Relaxed structures from a DFT study of Ru(cyclo[CCHCHCHCHCH])(chd) adsorbed on Ru(0001) precovered with 7.5 CO per nm²

They can include metastable forms and reference structures, such as a clean host or a free molecule. Learned potentials proposed many of the starting structures, and made any amorphous part.

A slab (C24H13O12Ru101), relaxed in rev-vdW-DF2 with the first 50 atoms held:
150
Lattice="13.5531 0 0 -6.7765 11.7373 0 0 0 25" pbc="T T F"
Ru 0 1.565 6
Ru 2.711 1.565 6
Ru 5.421 1.565 6
Ru 8.132 1.565 6
Ru 10.842 1.565 6
Ru -1.355 3.912 6
Ru 1.355 3.912 6
Ru 4.066 3.912 6
Ru 6.777 3.912 6
Ru 9.487 3.912 6
Ru -2.711 6.26 6
Ru 0 6.26 6
Ru 2.711 6.26 6
Ru 5.421 6.26 6
Ru 8.132 6.26 6
Ru -4.066 8.607 6
Ru -1.355 8.607 6
Ru 1.355 8.607 6
Ru 4.066 8.607 6
Ru 6.776 8.607 6
Ru -5.421 10.955 6
Ru -2.711 10.955 6
Ru 0 10.955 6
Ru 2.711 10.955 6
Ru 5.421 10.955 6
Ru 1.355 0.782 8.138
Ru 4.066 0.782 8.138
Ru 6.777 0.782 8.138
Ru 9.487 0.782 8.138
Ru 12.198 0.782 8.138
Ru 0 3.13 8.138
Ru 2.711 3.13 8.138
Ru 5.421 3.13 8.138
Ru 8.132 3.13 8.138
Ru 10.843 3.13 8.138
Ru -1.355 5.477 8.138
Ru 1.355 5.477 8.138
Ru 4.066 5.477 8.138
Ru 6.777 5.477 8.138
Ru 9.487 5.477 8.138
Ru -2.711 7.825 8.138
Ru 0 7.825 8.138
Ru 2.711 7.825 8.138
Ru 5.421 7.825 8.138
Ru 8.132 7.825 8.138
Ru -4.066 10.172 8.138
Ru -1.355 10.172 8.138
Ru 1.355 10.172 8.138
Ru 4.066 10.172 8.138
Ru 6.777 10.172 8.138
Ru 8.131 1.548 10.239
Ru 1.357 3.923 10.22
Ru 9.497 3.917 10.238
Ru -2.731 6.266 10.246
Ru 0.011 6.251 10.239
Ru 2.705 6.251 10.242
Ru 5.443 6.271 10.24
Ru -1.362 8.606 10.234
Ru -5.431 10.933 10.247
Ru 2.722 10.942 10.25
Ru -2.705 10.952 10.231
Ru 0.002 1.571 10.255
Ru 2.708 1.557 10.251
Ru 5.411 1.568 10.284
Ru 10.844 1.575 10.281
Ru -1.359 3.903 10.265
Ru 4.066 3.904 10.257
Ru 6.765 3.914 10.253
Ru 8.129 6.242 10.275
Ru -4.062 8.597 10.268
Ru 1.359 8.617 10.277
Ru 4.076 8.598 10.256
Ru 6.766 8.606 10.279
Ru -0.008 10.942 10.252
Ru 5.429 10.941 10.271
Ru 12.199 0.765 12.337
Ru 8.147 3.131 12.312
Ru 5.419 3.154 12.346
Ru 1.308 0.741 12.419
Ru 4.056 0.808 12.366
Ru 6.742 0.78 12.377
Ru 9.513 0.772 12.373
Ru -0.017 3.13 12.426
Ru 2.725 3.129 12.424
Ru 10.858 3.14 12.401
Ru 6.816 5.419 12.375
Ru 9.448 5.438 12.395
Ru -1.381 5.481 12.383
Ru 1.357 5.484 12.389
Ru 4.111 5.476 12.391
Ru -2.716 7.805 12.438
Ru 0.024 7.799 12.413
Ru 2.694 7.798 12.424
Ru -4.035 10.229 12.404
Ru -1.354 10.193 12.354
Ru 1.351 10.232 12.355
Ru 4.078 10.209 12.369
Ru 6.779 10.206 12.366
Ru 5.434 7.804 12.465
Ru 8.155 7.8 12.466
C -1.281 8.548 13.833
C 3.971 8.571 13.831
C 3.801 2.23 13.896
C -1.315 2.567 13.888
C 1.356 3.861 13.868
C 1.352 7.291 13.947
C 6.832 8.515 13.864
C -4.061 7.695 14.01
C -3.631 10.597 14.229
C 1 0.67 14.297
C 8.174 1.98 14.325
C -1.433 5.555 14.286
C 4.114 5.551 14.287
C 9.359 1.141 14.503
C 6.909 1.267 14.499
C 1.249 10.75 14.519
Ru 8.301 4.035 14.581
C 2.504 11.457 14.552
C 0.061 11.582 14.55
H 6.047 1.829 14.848
H 10.266 1.599 14.887
H 3.392 10.918 14.89
H -0.871 11.133 14.903
O 1.353 3.969 15.049
O -1.252 8.742 15.008
O 3.98 8.745 15.011
O 6.817 8.828 15.012
H 1.197 9.767 14.999
O 3.96 2.224 15.075
O -1.383 2.408 15.066
O 1.348 7.202 15.125
O -4.021 7.758 15.186
O -3.395 10.767 15.349
O 0.837 0.64 15.438
O -1.421 5.598 15.438
O 4.066 5.61 15.439
H 5.825 4.273 15.952
H 7.299 6.345 15.982
C 6.871 4.169 16.241
C 7.686 5.348 16.205
H 9.818 5.884 16.21
H 10.489 3.472 16.285
C 9.079 5.096 16.321
C 9.432 3.714 16.432
H 6.582 2.185 17.033
H 8.868 1.746 17.094
C 7.155 3.094 17.268
C 8.66 2.797 17.352
H 6.759 3.448 18.238
H 9.043 2.931 18.38

A slab (C24H13O12Ru101), relaxed in rev-vdW-DF2 with the first 50 atoms held:
150
Lattice="13.5531 0 0 -6.7765 11.7373 0 0 0 25" pbc="T T F"
Ru 0 1.565 6
Ru 2.711 1.565 6
Ru 5.421 1.565 6
Ru 8.132 1.565 6
Ru 10.842 1.565 6
Ru -1.355 3.912 6
Ru 1.355 3.912 6
Ru 4.066 3.912 6
Ru 6.777 3.912 6
Ru 9.487 3.912 6
Ru -2.711 6.26 6
Ru 0 6.26 6
Ru 2.711 6.26 6
Ru 5.421 6.26 6
Ru 8.132 6.26 6
Ru -4.066 8.607 6
Ru -1.355 8.607 6
Ru 1.355 8.607 6
Ru 4.066 8.607 6
Ru 6.776 8.607 6
Ru -5.421 10.955 6
Ru -2.711 10.955 6
Ru 0 10.955 6
Ru 2.711 10.955 6
Ru 5.421 10.955 6
Ru 1.355 0.782 8.138
Ru 4.066 0.782 8.138
Ru 6.777 0.782 8.138
Ru 9.487 0.782 8.138
Ru 12.198 0.782 8.138
Ru 0 3.13 8.138
Ru 2.711 3.13 8.138
Ru 5.421 3.13 8.138
Ru 8.132 3.13 8.138
Ru 10.843 3.13 8.138
Ru -1.355 5.477 8.138
Ru 1.355 5.477 8.138
Ru 4.066 5.477 8.138
Ru 6.777 5.477 8.138
Ru 9.487 5.477 8.138
Ru -2.711 7.825 8.138
Ru 0 7.825 8.138
Ru 2.711 7.825 8.138
Ru 5.421 7.825 8.138
Ru 8.132 7.825 8.138
Ru -4.066 10.172 8.138
Ru -1.355 10.172 8.138
Ru 1.355 10.172 8.138
Ru 4.066 10.172 8.138
Ru 6.777 10.172 8.138
Ru -0.008 1.564 10.232
Ru 5.427 1.563 10.239
Ru -1.346 3.901 10.233
Ru 6.768 3.898 10.235
Ru 9.488 3.905 10.247
Ru 2.713 6.249 10.238
Ru -4.064 8.634 10.225
Ru -5.411 10.947 10.245
Ru -2.719 10.948 10.245
Ru 0.018 10.964 10.245
Ru 5.407 10.964 10.246
Ru 2.715 1.574 10.276
Ru 8.135 1.559 10.264
Ru 10.839 1.56 10.261
Ru 1.343 3.898 10.252
Ru 4.075 3.899 10.257
Ru -2.716 6.261 10.274
Ru -0.002 6.27 10.276
Ru 5.431 6.264 10.272
Ru 8.144 6.257 10.268
Ru -1.353 8.595 10.255
Ru 1.347 8.61 10.27
Ru 4.072 8.613 10.265
Ru 6.778 8.595 10.252
Ru 2.714 10.944 10.285
Ru 9.492 5.456 12.313
Ru 2.696 7.834 12.336
Ru 5.438 7.837 12.331
Ru 1.378 0.762 12.417
Ru 4.05 0.761 12.42
Ru 6.798 0.771 12.447
Ru 12.185 0.769 12.431
Ru -0.006 3.149 12.35
Ru 2.715 3.194 12.36
Ru 5.427 3.163 12.352
Ru 8.125 3.205 12.425
Ru 10.861 3.208 12.423
Ru -1.358 5.504 12.363
Ru 1.337 5.469 12.357
Ru 4.108 5.482 12.373
Ru 6.798 5.503 12.361
Ru -2.689 7.826 12.446
Ru 0.003 7.848 12.365
Ru 8.116 7.824 12.442
Ru 1.382 10.137 12.394
Ru 4.033 10.118 12.39
Ru -4.064 10.171 12.395
Ru -1.33 10.161 12.384
Ru 6.744 10.155 12.386
Ru 9.492 0.738 12.485
C 0.045 1.467 13.832
C 5.381 1.513 13.824
C -1.745 6.819 13.932
C 7.093 6.843 13.921
C -4.096 8.538 13.885
C 2.697 0.284 13.951
C 8.12 0.723 14.023
C 10.886 0.664 14.007
C 11.072 3.623 14.267
C 7.933 3.68 14.257
C 2.572 6.694 14.322
C 6.649 10.145 14.286
C -1.393 10.164 14.283
C 2.882 3.743 14.523
C 1.591 4.377 14.544
C 4.03 4.634 14.543
C 1.431 5.794 14.487
C 3.878 6.049 14.485
Ru 2.297 8.723 14.613
H 4.708 6.666 14.825
H 0.735 3.788 14.879
H 4.983 4.234 14.901
H 0.491 6.2 14.853
O 0.061 1.683 15.004
O 5.352 1.768 14.989
H 2.985 2.764 15.002
O 2.701 0.188 15.128
O -1.633 6.764 15.113
O 6.919 6.848 15.096
O -4.092 8.657 15.065
O 10.946 0.692 15.185
O 8.088 0.772 15.2
O 11.18 3.826 15.4
O 7.838 3.909 15.387
O -1.492 10.186 15.433
O 6.617 10.151 15.44
H 4.684 8.865 16.148
H -0.017 8.11 16.154
H 0.714 10.53 16.225
H 3.233 10.925 16.201
C 1.417 9.71 16.348
C 2.817 9.93 16.345
C 1.032 8.333 16.369
C 3.619 8.745 16.365
H 1.497 6.338 17.042
H 3.794 6.699 17.026
C 1.733 7.378 17.311
C 3.253 7.616 17.303
H 1.307 7.525 18.321
H 3.624 7.882 18.31

A slab (C24H13O12Ru101), relaxed in rev-vdW-DF2 with the first 50 atoms held:
150
Lattice="13.5531 0 0 -6.7765 11.7373 0 0 0 25" pbc="T T F"
Ru 0 1.565 6
Ru 2.711 1.565 6
Ru 5.421 1.565 6
Ru 8.132 1.565 6
Ru 10.842 1.565 6
Ru -1.355 3.912 6
Ru 1.355 3.912 6
Ru 4.066 3.912 6
Ru 6.777 3.912 6
Ru 9.487 3.912 6
Ru -2.711 6.26 6
Ru 0 6.26 6
Ru 2.711 6.26 6
Ru 5.421 6.26 6
Ru 8.132 6.26 6
Ru -4.066 8.607 6
Ru -1.355 8.607 6
Ru 1.355 8.607 6
Ru 4.066 8.607 6
Ru 6.776 8.607 6
Ru -5.421 10.955 6
Ru -2.711 10.955 6
Ru 0 10.955 6
Ru 2.711 10.955 6
Ru 5.421 10.955 6
Ru 1.355 0.782 8.138
Ru 4.066 0.782 8.138
Ru 6.777 0.782 8.138
Ru 9.487 0.782 8.138
Ru 12.198 0.782 8.138
Ru 0 3.13 8.138
Ru 2.711 3.13 8.138
Ru 5.421 3.13 8.138
Ru 8.132 3.13 8.138
Ru 10.843 3.13 8.138
Ru -1.355 5.477 8.138
Ru 1.355 5.477 8.138
Ru 4.066 5.477 8.138
Ru 6.777 5.477 8.138
Ru 9.487 5.477 8.138
Ru -2.711 7.825 8.138
Ru 0 7.825 8.138
Ru 2.711 7.825 8.138
Ru 5.421 7.825 8.138
Ru 8.132 7.825 8.138
Ru -4.066 10.172 8.138
Ru -1.355 10.172 8.138
Ru 1.355 10.172 8.138
Ru 4.066 10.172 8.138
Ru 6.777 10.172 8.138
Ru 8.124 1.57 10.248
Ru 10.842 1.567 10.247
Ru 1.357 3.899 10.237
Ru 9.491 3.916 10.249
Ru 2.72 6.262 10.229
Ru 4.057 8.611 10.247
Ru 6.787 8.621 10.242
Ru -5.427 10.938 10.247
Ru 5.435 10.946 10.229
Ru -2.705 10.961 10.243
Ru 2.712 10.958 10.245
Ru -0.003 1.573 10.252
Ru 2.725 1.56 10.259
Ru 5.414 1.568 10.272
Ru -1.351 3.902 10.289
Ru 4.076 3.912 10.278
Ru 6.771 3.91 10.272
Ru 5.436 6.249 10.258
Ru 8.129 6.249 10.255
Ru -2.727 6.26 10.267
Ru -0.005 6.261 10.254
Ru -4.052 8.608 10.261
Ru -1.35 8.608 10.262
Ru 1.352 8.607 10.281
Ru 0.008 10.946 10.253
Ru 1.378 5.47 12.324
Ru -2.645 7.78 12.321
Ru 1.362 0.768 12.375
Ru 4.048 0.77 12.354
Ru 6.759 0.828 12.409
Ru 9.466 0.786 12.378
Ru 12.197 0.802 12.412
Ru -0.029 3.139 12.385
Ru 2.705 3.08 12.382
Ru 8.163 3.147 12.422
Ru 10.867 3.147 12.383
Ru 5.387 3.163 12.407
Ru -1.356 5.481 12.365
Ru 4.097 5.518 12.387
Ru 6.784 5.493 12.368
Ru 9.556 5.472 12.384
Ru -0.004 7.756 12.396
Ru 2.721 7.832 12.35
Ru 5.439 7.832 12.366
Ru 4.05 10.156 12.422
Ru 6.793 10.167 12.379
Ru 8.156 7.851 12.453
Ru -1.317 10.127 12.463
Ru 1.376 10.114 12.45
Ru -4.069 10.152 12.452
C 8.173 6.347 13.808
C 12.175 2.241 13.874
C 2.796 9.387 13.898
C -2.685 10.813 13.858
C 5.354 11.009 13.851
C -4.987 9.136 14.013
C 0.022 10.075 13.998
C 1.322 0.59 14.262
C 9.457 0.594 14.277
C 6.542 1.165 14.256
C 8.57 3.355 14.261
C 2.018 5.016 14.326
C 5.573 7.98 14.254
C 2.148 3.567 14.488
C 4.659 3.67 14.536
C 3.271 5.766 14.488
Ru 0.172 5.95 14.503
C 3.421 2.917 14.559
C 4.537 5.11 14.573
H 1.269 3.019 14.83
H 3.207 6.805 14.821
H 3.465 1.891 14.935
H 5.392 5.662 14.964
O 8.088 6.159 14.986
O 5.473 10.938 15.03
O -2.707 11.099 15.015
O 12.185 2.332 15.063
H 5.505 3.256 15.086
H -2.92 6.822 15.144
O 2.8 9.185 15.07
O -5.032 9.171 15.191
O 0.088 10.153 15.174
O 1.305 0.525 15.415
O 9.476 0.484 15.424
O 6.431 1.303 15.401
O 8.783 3.445 15.396
H -2.146 4.452 15.439
O 5.636 8.039 15.405
H -1.597 8.635 15.716
C -1.548 5.302 15.766
C -2.293 6.59 16.02
H 0.824 8.206 16.142
C 0.101 7.388 16.166
C -1.354 7.766 16.338
C -0.327 5.022 16.434
H -0.006 3.995 16.621
C 0.551 6.123 16.642
H -3.01 6.402 16.842
H 1.567 5.963 17.008
H -1.485 8.107 17.382

A slab (C24H13O12Ru101), relaxed in rev-vdW-DF2 with the first 50 atoms held:
150
Lattice="13.5531 0 0 -6.7765 11.7373 0 0 0 25" pbc="T T F"
Ru 0 1.565 6
Ru 2.711 1.565 6
Ru 5.421 1.565 6
Ru 8.132 1.565 6
Ru 10.842 1.565 6
Ru -1.355 3.912 6
Ru 1.355 3.912 6
Ru 4.066 3.912 6
Ru 6.777 3.912 6
Ru 9.487 3.912 6
Ru -2.711 6.26 6
Ru 0 6.26 6
Ru 2.711 6.26 6
Ru 5.421 6.26 6
Ru 8.132 6.26 6
Ru -4.066 8.607 6
Ru -1.355 8.607 6
Ru 1.355 8.607 6
Ru 4.066 8.607 6
Ru 6.776 8.607 6
Ru -5.421 10.955 6
Ru -2.711 10.955 6
Ru 0 10.955 6
Ru 2.711 10.955 6
Ru 5.421 10.955 6
Ru 1.355 0.782 8.138
Ru 4.066 0.782 8.138
Ru 6.777 0.782 8.138
Ru 9.487 0.782 8.138
Ru 12.198 0.782 8.138
Ru 0 3.13 8.138
Ru 2.711 3.13 8.138
Ru 5.421 3.13 8.138
Ru 8.132 3.13 8.138
Ru 10.843 3.13 8.138
Ru -1.355 5.477 8.138
Ru 1.355 5.477 8.138
Ru 4.066 5.477 8.138
Ru 6.777 5.477 8.138
Ru 9.487 5.477 8.138
Ru -2.711 7.825 8.138
Ru 0 7.825 8.138
Ru 2.711 7.825 8.138
Ru 5.421 7.825 8.138
Ru 8.132 7.825 8.138
Ru -4.066 10.172 8.138
Ru -1.355 10.172 8.138
Ru 1.355 10.172 8.138
Ru 4.066 10.172 8.138
Ru 6.777 10.172 8.138
Ru 8.124 1.57 10.247
Ru 10.842 1.567 10.247
Ru 1.358 3.899 10.237
Ru 9.491 3.916 10.249
Ru 2.72 6.262 10.229
Ru 4.057 8.611 10.247
Ru 6.787 8.621 10.242
Ru -5.427 10.938 10.247
Ru 5.435 10.946 10.229
Ru -2.705 10.961 10.243
Ru 2.712 10.958 10.245
Ru -0.003 1.573 10.252
Ru 2.725 1.56 10.259
Ru 5.414 1.568 10.272
Ru -1.351 3.903 10.29
Ru 4.076 3.913 10.278
Ru 6.771 3.91 10.272
Ru 5.436 6.249 10.258
Ru 8.129 6.249 10.255
Ru -2.727 6.26 10.267
Ru -0.005 6.262 10.254
Ru -4.052 8.608 10.261
Ru -1.35 8.608 10.262
Ru 1.352 8.607 10.281
Ru 0.008 10.947 10.252
Ru 1.377 5.471 12.324
Ru -2.644 7.78 12.321
Ru 1.362 0.768 12.375
Ru 4.048 0.771 12.354
Ru 6.759 0.828 12.409
Ru 9.466 0.787 12.378
Ru 12.197 0.802 12.411
Ru -0.029 3.139 12.385
Ru 2.705 3.08 12.382
Ru 8.163 3.148 12.422
Ru 10.867 3.147 12.384
Ru 5.387 3.163 12.407
Ru -1.356 5.481 12.366
Ru 4.097 5.518 12.387
Ru 6.784 5.493 12.368
Ru 9.555 5.472 12.384
Ru -0.004 7.756 12.395
Ru 2.721 7.832 12.35
Ru 5.439 7.833 12.366
Ru 4.05 10.156 12.422
Ru 6.793 10.167 12.38
Ru 8.156 7.852 12.452
Ru -1.317 10.128 12.462
Ru 1.376 10.114 12.451
Ru -4.068 10.152 12.451
C 8.174 6.348 13.809
C 12.176 2.246 13.873
C 2.795 9.389 13.897
C -2.685 10.813 13.857
C 5.355 11.009 13.851
C -4.989 9.138 14.013
C 0.021 10.077 13.998
C 1.322 0.592 14.262
C 9.458 0.595 14.277
C 6.542 1.166 14.256
C 8.571 3.356 14.26
C 2.019 5.018 14.327
C 5.573 7.981 14.254
C 2.149 3.569 14.488
C 4.66 3.671 14.536
C 3.272 5.768 14.488
Ru 0.174 5.953 14.505
C 3.422 2.918 14.559
C 4.538 5.112 14.572
H 1.27 3.021 14.831
H 3.208 6.807 14.821
H 3.465 1.893 14.935
H 5.393 5.663 14.964
O 8.088 6.16 14.986
O 5.473 10.939 15.03
O -2.707 11.101 15.015
O 12.187 2.332 15.062
H 5.506 3.257 15.087
H -2.922 6.813 15.15
O 2.8 9.186 15.07
O -5.035 9.174 15.19
O 0.087 10.154 15.174
O 1.306 0.529 15.415
O 9.477 0.485 15.424
O 6.431 1.305 15.4
O 8.783 3.446 15.396
H -2.136 4.448 15.444
O 5.637 8.041 15.405
H -1.604 8.633 15.716
C -1.541 5.301 15.77
C -2.292 6.585 16.024
H 0.819 8.213 16.142
C 0.099 7.394 16.167
C -1.357 7.766 16.339
C -0.319 5.026 16.438
H 0.006 4.001 16.627
C 0.554 6.13 16.643
H -3.005 6.395 16.849
H 1.571 5.975 17.009
H -1.488 8.107 17.383
